Relaxed surfaces of Ba2AgIn3 (Cm)

Miller indices refer to the conventional cell with roughly a = 12.0 Å, b = 5.2 Å, c = 8.5 Å, beta = 132.7°. A slab's termination, or an adsorbate's site, needn't be the most stable one. Unless it was free, the lattice is the bulk crystal's, which may come from another functional.

A (001) slab (2 Ag, 4 Ba and 6 In atoms), relaxed in r2SCAN with the first 6 atoms held:
12
Lattice="5.1177 0 0 -2.5589 6 0 0 0 25.7243" pbc="T T F"
In 0 5.7 10.409
Ag 2.559 4.747 11.492
Ba 0 2.33 11.623
Ba 0 5.766 14.102
In 2.559 3.419 14.233
In 0 2.275 15.347
Ba 2.559 5.919 7.857
In 0 3.596 8.165
In 2.559 2.396 9.035
In 2.559 5.598 16.737
Ag 0 4.545 17.194
Ba 2.559 2.176 17.807

A (20-1) slab (2 Ag, 4 Ba and 6 In atoms, net moment 0.7 μB), relaxed in r2SCAN with the first 6 atoms held:
12
Lattice="5.1177 0 0 -2.5589 6.2059 0 0 0 25.3218" pbc="T T F"
Ag 0 2.801 10.311
In 2.559 3.919 11.223
Ba 2.559 0.231 11.426
Ba 0 2.803 13.896
In 2.559 5.286 13.98
In 2.559 0.235 15.081
Ba 2.559 2.494 7.92
In 0 4.904 8.179
In 0 0.022 9.02
Ag 2.559 3.011 16.241
In 0 4.141 17.106
Ba 0 0.431 17.495
